Relaxed surfaces of Ru3Os2ZnSi4 (P4/mmm)

Miller indices refer to the conventional cell with roughly a = 2.9 Å, c = 14.8 Å. A slab's termination, or an adsorbate's site, needn't be the most stable one. Unless it was free, the lattice is the bulk crystal's, which may come from another functional.

A (001) slab (2 Os, 3 Ru, 4 Si and 1 Zn atoms), relaxed in RPBE with the first 5 atoms held:
10
Lattice="2.9569 0 0 0 2.9569 0 0 0 27.7903" pbc="T T F"
Si 1.478 1.478 10.261
Ru 0 0 11.855
Si 1.478 1.478 13.271
Ru 0 0 14.762
Si 1.478 1.478 16.253
Zn 1.478 1.478 7.283
Os 0 0 8.932
Ru 0 0 17.657
Si 1.478 1.478 19.269
Os 0 0 20.526

A (001) slab with N added as an adsorbate (1 N, 8 Os, 12 Ru, 16 Si and 4 Zn atoms), relaxed in RPBE with the first 28 atoms held:
41
Lattice="5.9138 0 0 0 5.9138 0 0 0 27.7903" pbc="T T F"
Zn 1.478 1.478 6.033
Zn 4.435 1.478 6.033
Zn 1.478 4.435 6.033
Zn 4.435 4.435 6.033
Os 0 0 7.682
Os 2.957 0 7.682
Os 0 2.957 7.682
Os 2.957 2.957 7.682
Si 1.478 1.478 9.011
Si 4.435 1.478 9.011
Si 1.478 4.435 9.011
Si 4.435 4.435 9.011
Ru 0 0 10.605
Ru 2.957 0 10.605
Ru 0 2.957 10.605
Ru 2.957 2.957 10.605
Si 1.478 1.478 12.021
Si 4.435 1.478 12.021
Si 1.478 4.435 12.021
Si 4.435 4.435 12.021
Ru 0 0 13.512
Ru 2.957 0 13.512
Ru 0 2.957 13.512
Ru 2.957 2.957 13.512
Si 1.478 1.478 15.003
Si 4.435 1.478 15.003
Si 1.478 4.435 15.003
Si 4.435 4.435 15.003
Ru 2.957 2.958 16.384
Ru 2.957 5.912 16.384
Ru 0 0.011 16.475
Ru 0 2.946 16.475
Si 1.494 1.478 18.017
Si 4.42 1.478 18.017
Si 1.505 4.435 17.964
Si 4.408 4.435 17.964
Os 2.957 0.007 19.232
Os 2.957 2.95 19.232
Os 0 3.027 19.404
Os 0 5.844 19.404
N 0 4.435 20.636

A (001) slab with N added as an adsorbate (1 N, 8 Os, 12 Ru, 16 Si and 4 Zn atoms), relaxed in RPBE with the first 28 atoms held:
41
Lattice="5.9138 0 0 0 5.9138 0 0 0 27.7903" pbc="T T F"
Zn 1.478 1.478 6.033
Zn 4.435 1.478 6.033
Zn 1.478 4.435 6.033
Zn 4.435 4.435 6.033
Os 0 0 7.682
Os 2.957 0 7.682
Os 0 2.957 7.682
Os 2.957 2.957 7.682
Si 1.478 1.478 9.011
Si 4.435 1.478 9.011
Si 1.478 4.435 9.011
Si 4.435 4.435 9.011
Ru 0 0 10.605
Ru 2.957 0 10.605
Ru 0 2.957 10.605
Ru 2.957 2.957 10.605
Si 1.478 1.478 12.021
Si 4.435 1.478 12.021
Si 1.478 4.435 12.021
Si 4.435 4.435 12.021
Ru 0 0 13.512
Ru 2.957 0 13.512
Ru 0 2.957 13.512
Ru 2.957 2.957 13.512
Si 1.478 1.478 15.003
Si 4.435 1.478 15.003
Si 1.478 4.435 15.003
Si 4.435 4.435 15.003
Ru 0.038 0.07 16.426
Ru 2.936 2.907 16.379
Ru 5.876 3.045 16.451
Ru 3.015 5.847 16.451
Si 1.506 1.507 17.788
Si 4.406 1.407 18.085
Si 1.411 4.408 18.081
Si 4.387 4.39 18.05
Os 2.974 2.978 19.24
Os 5.836 5.826 19.33
Os 2.699 0.149 19.381
Os 0.143 2.698 19.379
N 1.243 1.247 20.243

A (001) slab with N added as an adsorbate (1 N, 8 Os, 12 Ru, 16 Si and 4 Zn atoms), relaxed in RPBE with the first 28 atoms held:
41
Lattice="5.9138 0 0 0 5.9138 0 0 0 27.7903" pbc="T T F"
Zn 1.478 1.478 6.033
Zn 4.435 1.478 6.033
Zn 1.478 4.435 6.033
Zn 4.435 4.435 6.033
Os 0 0 7.682
Os 2.957 0 7.682
Os 0 2.957 7.682
Os 2.957 2.957 7.682
Si 1.478 1.478 9.011
Si 4.435 1.478 9.011
Si 1.478 4.435 9.011
Si 4.435 4.435 9.011
Ru 0 0 10.605
Ru 2.957 0 10.605
Ru 0 2.957 10.605
Ru 2.957 2.957 10.605
Si 1.478 1.478 12.021
Si 4.435 1.478 12.021
Si 1.478 4.435 12.021
Si 4.435 4.435 12.021
Ru 0 0 13.512
Ru 2.957 0 13.512
Ru 0 2.957 13.512
Ru 2.957 2.957 13.512
Si 1.478 1.478 15.003
Si 4.435 1.478 15.003
Si 1.478 4.435 15.003
Si 4.435 4.435 15.003
Ru 2.991 0.007 16.392
Ru 5.853 2.946 16.396
Ru 2.887 2.964 16.394
Ru 0.021 5.902 16.502
Si 1.543 1.512 17.956
Si 1.526 4.413 17.977
Si 4.531 1.409 18.084
Si 4.559 4.521 18.118
Os 3.063 2.968 19.224
Os 2.883 0.009 19.283
Os 0.105 2.934 19.271
Os 0.123 0.016 19.701
N 5.714 5.875 21.352

A (105) slab (8 Os, 12 Ru, 16 Si and 4 Zn atoms), relaxed in RPBE:
40
Lattice="2.9569 0 0 0 21.1352 0 0 0 21.0709" pbc="T T F"
Zn 1.478 6.425 7.155
Si 1.478 2.105 7.346
Os 0 4.099 7.31
Si 1.478 10.766 7.357
Ru 0 12.846 7.445
Si 1.478 14.923 7.389
Si 1.478 19.079 7.436
Os 0 8.776 7.493
Ru 0 17 7.474
Ru 0 21.12 7.487
Os 0 2.174 9.414
Zn 1.478 4.423 9.434
Si 1.478 8.662 9.432
Si 1.478 12.852 9.431
Si 1.478 0.15 9.469
Ru 0 14.904 9.508
Si 1.478 17 9.457
Ru 0 19.024 9.541
Os 0 6.654 9.642
Ru 0 10.837 9.554
Os 0 0.003 11.429
Ru 0 8.768 11.529
Ru 0 16.955 11.517
Zn 1.478 2.234 11.637
Si 1.478 6.506 11.602
Si 1.478 10.792 11.613
Ru 0 12.888 11.563
Si 1.478 14.94 11.64
Si 1.478 19.129 11.639
Os 0 4.483 11.657
Ru 0 6.671 13.584
Si 1.478 8.712 13.635
Ru 0 10.792 13.597
Ru 0 14.946 13.626
Os 0 19.016 13.578
Si 1.478 4.552 13.725
Si 1.478 12.869 13.682
Si 1.478 17.025 13.714
Os 0 2.557 13.761
Zn 1.478 0.232 13.916

A (105) slab with N added as an adsorbate (1 N, 16 Os, 24 Ru, 32 Si and 8 Zn atoms), relaxed in RPBE with the first 40 atoms held:
81
Lattice="5.9138 0 0 0 21.1352 0 0 0 21.0709" pbc="T T F"
Zn 1.478 6.425 5.905
Zn 4.435 6.425 5.905
Si 1.478 2.105 6.096
Si 4.435 2.105 6.096
Os 0 4.099 6.06
Os 2.957 4.099 6.06
Si 1.478 10.766 6.107
Si 4.435 10.766 6.107
Si 1.478 14.923 6.139
Si 4.435 14.923 6.139
Os 0 8.776 6.243
Os 2.957 8.776 6.243
Ru 0 12.846 6.195
Ru 2.957 12.846 6.195
Ru 0 17 6.224
Ru 2.957 17 6.224
Si 1.478 19.079 6.186
Si 4.435 19.079 6.186
Ru 0 21.12 6.237
Ru 2.957 21.12 6.237
Si 1.478 0.15 8.219
Si 4.435 0.15 8.219
Os 0 2.174 8.164
Os 2.957 2.174 8.164
Zn 1.478 4.423 8.184
Zn 4.435 4.423 8.184
Si 1.478 8.662 8.182
Si 4.435 8.662 8.182
Si 1.478 12.852 8.181
Si 4.435 12.852 8.181
Si 1.478 17 8.207
Si 4.435 17 8.207
Ru 0 10.837 8.304
Ru 2.957 10.837 8.304
Ru 0 14.904 8.258
Ru 2.957 14.904 8.258
Ru 0 19.024 8.291
Ru 2.957 19.024 8.291
Os 0 6.654 8.392
Os 2.957 6.654 8.392
Os 0.007 21.123 10.189
Os 2.95 21.123 10.189
Si 1.478 6.53 10.344
Si 4.435 6.498 10.346
Ru 0 8.777 10.276
Ru 2.957 8.777 10.276
Ru 0 12.888 10.31
Ru 2.957 12.888 10.31
Ru 0.001 16.948 10.259
Ru 2.955 16.948 10.259
Zn 1.478 2.234 10.425
Zn 4.435 2.228 10.408
Os 0.001 4.472 10.423
Os 2.956 4.472 10.423
Si 1.478 10.796 10.362
Si 4.435 10.798 10.364
Si 1.478 14.932 10.388
Si 4.435 14.933 10.387
Si 1.478 19.097 10.394
Si 4.435 19.111 10.376
Ru 2.967 6.703 12.327
Ru 5.904 6.703 12.327
Ru 0.002 10.804 12.346
Ru 2.955 10.804 12.346
Os 2.975 18.976 12.328
Os 5.896 18.976 12.328
Si 1.478 4.672 12.386
Si 1.478 8.732 12.388
Si 4.435 8.748 12.394
Si 1.478 12.873 12.449
Si 4.435 12.869 12.447
Ru 2.958 14.938 12.373
Ru 5.912 14.938 12.373
Si 4.435 4.605 12.488
Si 1.478 17.005 12.478
Si 4.435 16.985 12.495
Zn 4.435 0.185 12.599
Zn 1.478 0.038 12.678
Os 0.025 2.588 12.652
Os 2.932 2.588 12.652
N 1.478 2.036 13.704

A (105) slab with N added as an adsorbate (1 N, 16 Os, 24 Ru, 32 Si and 8 Zn atoms), relaxed in RPBE with the first 40 atoms held:
81
Lattice="5.9138 0 0 0 21.1352 0 0 0 21.0709" pbc="T T F"
Zn 1.478 6.425 5.905
Zn 4.435 6.425 5.905
Si 1.478 2.105 6.096
Si 4.435 2.105 6.096
Os 0 4.099 6.06
Os 2.957 4.099 6.06
Si 1.478 10.766 6.107
Si 4.435 10.766 6.107
Si 1.478 14.923 6.139
Si 4.435 14.923 6.139
Os 0 8.776 6.243
Os 2.957 8.776 6.243
Ru 0 12.846 6.195
Ru 2.957 12.846 6.195
Ru 0 17 6.224
Ru 2.957 17 6.224
Si 1.478 19.079 6.186
Si 4.435 19.079 6.186
Ru 0 21.12 6.237
Ru 2.957 21.12 6.237
Si 1.478 0.15 8.219
Si 4.435 0.15 8.219
Os 0 2.174 8.164
Os 2.957 2.174 8.164
Zn 1.478 4.423 8.184
Zn 4.435 4.423 8.184
Si 1.478 8.662 8.182
Si 4.435 8.662 8.182
Si 1.478 12.852 8.181
Si 4.435 12.852 8.181
Si 1.478 17 8.207
Si 4.435 17 8.207
Ru 0 10.837 8.304
Ru 2.957 10.837 8.304
Ru 0 14.904 8.258
Ru 2.957 14.904 8.258
Ru 0 19.024 8.291
Ru 2.957 19.024 8.291
Os 0 6.654 8.392
Os 2.957 6.654 8.392
Os 0.004 0.014 10.201
Os 2.953 0.014 10.201
Zn 4.435 2.264 10.332
Si 4.435 6.517 10.347
Si 1.478 6.562 10.347
Ru 0.003 8.791 10.272
Ru 2.954 8.791 10.272
Ru 0.001 12.89 10.307
Ru 2.956 12.89 10.307
Ru 2.958 16.951 10.254
Ru 5.913 16.951 10.254
Zn 1.478 2.252 10.383
Si 1.478 10.804 10.362
Si 4.435 10.807 10.363
Si 1.478 14.939 10.384
Si 4.435 14.938 10.381
Si 1.478 19.124 10.375
Si 4.435 19.135 10.389
Os 0.004 4.489 10.465
Os 2.953 4.489 10.465
Ru 2.989 6.747 12.328
Ru 5.882 6.747 12.328
Ru 0.003 10.817 12.347
Ru 2.953 10.817 12.347
Os 0.009 18.957 12.328
Os 2.948 18.957 12.328
Si 1.478 4.839 12.441
Si 1.478 8.736 12.382
Si 4.435 8.786 12.409
Si 1.478 12.883 12.449
Ru 2.961 14.935 12.371
Ru 5.91 14.935 12.371
Os 3.015 2.354 12.524
Os 5.856 2.354 12.524
Si 4.435 4.54 12.46
Si 4.435 12.87 12.451
Si 1.478 16.974 12.477
Si 4.435 16.992 12.479
Zn 1.478 0.077 12.645
Zn 4.435 0.052 12.725
N 1.478 3.275 13.314

A (105) slab (16 Os, 24 Ru, 32 Si and 8 Zn atoms), relaxed in RPBE with the first 40 atoms held:
80
Lattice="5.9138 0 0 0 21.1352 0 0 0 21.0709" pbc="T T F"
Zn 1.478 6.425 5.905
Zn 4.435 6.425 5.905
Si 1.478 2.105 6.096
Si 4.435 2.105 6.096
Os 0 4.099 6.06
Os 2.957 4.099 6.06
Si 1.478 10.766 6.107
Si 4.435 10.766 6.107
Si 1.478 14.923 6.139
Si 4.435 14.923 6.139
Os 0 8.776 6.243
Os 2.957 8.776 6.243
Ru 0 12.846 6.195
Ru 2.957 12.846 6.195
Ru 0 17 6.224
Ru 2.957 17 6.224
Si 1.478 19.079 6.186
Si 4.435 19.079 6.186
Ru 0 21.12 6.237
Ru 2.957 21.12 6.237
Si 1.478 0.15 8.219
Si 4.435 0.15 8.219
Os 0 2.174 8.164
Os 2.957 2.174 8.164
Zn 1.478 4.423 8.184
Zn 4.435 4.423 8.184
Si 1.478 8.662 8.182
Si 4.435 8.662 8.182
Si 1.478 12.852 8.181
Si 4.435 12.852 8.181
Si 1.478 17 8.207
Si 4.435 17 8.207
Ru 0 10.837 8.304
Ru 2.957 10.837 8.304
Ru 0 14.904 8.258
Ru 2.957 14.904 8.258
Ru 0 19.024 8.291
Ru 2.957 19.024 8.291
Os 0 6.654 8.392
Os 2.957 6.654 8.392
Os 0 0.002 10.182
Os 2.957 0.002 10.182
Ru 0 8.767 10.279
Ru 2.957 8.767 10.279
Ru 0 12.89 10.313
Ru 2.957 12.89 10.313
Ru 0 16.958 10.266
Ru 2.957 16.958 10.266
Zn 1.478 2.239 10.385
Zn 4.435 2.239 10.391
Os 2.958 4.491 10.405
Os 5.913 4.491 10.405
Si 1.478 6.516 10.358
Si 4.435 6.516 10.358
Si 1.478 10.795 10.366
Si 4.435 10.795 10.366
Si 1.478 14.938 10.391
Si 4.435 14.938 10.392
Si 1.478 19.123 10.386
Si 4.435 19.123 10.384
Ru 2.958 6.677 12.34
Ru 5.912 6.677 12.34
Ru 0 10.796 12.345
Ru 2.957 10.796 12.345
Os 2.961 19.022 12.326
Os 5.91 19.022 12.326
Si 1.478 8.719 12.388
Si 4.435 8.722 12.389
Si 1.478 12.872 12.449
Si 4.435 12.873 12.446
Ru 0.002 14.949 12.375
Ru 2.955 14.949 12.375
Os 0.01 2.568 12.512
Os 2.947 2.568 12.512
Si 1.478 4.566 12.472
Si 4.435 4.554 12.476
Si 1.478 17.031 12.463
Si 4.435 17.024 12.461
Zn 1.478 0.232 12.668
Zn 4.435 0.25 12.668
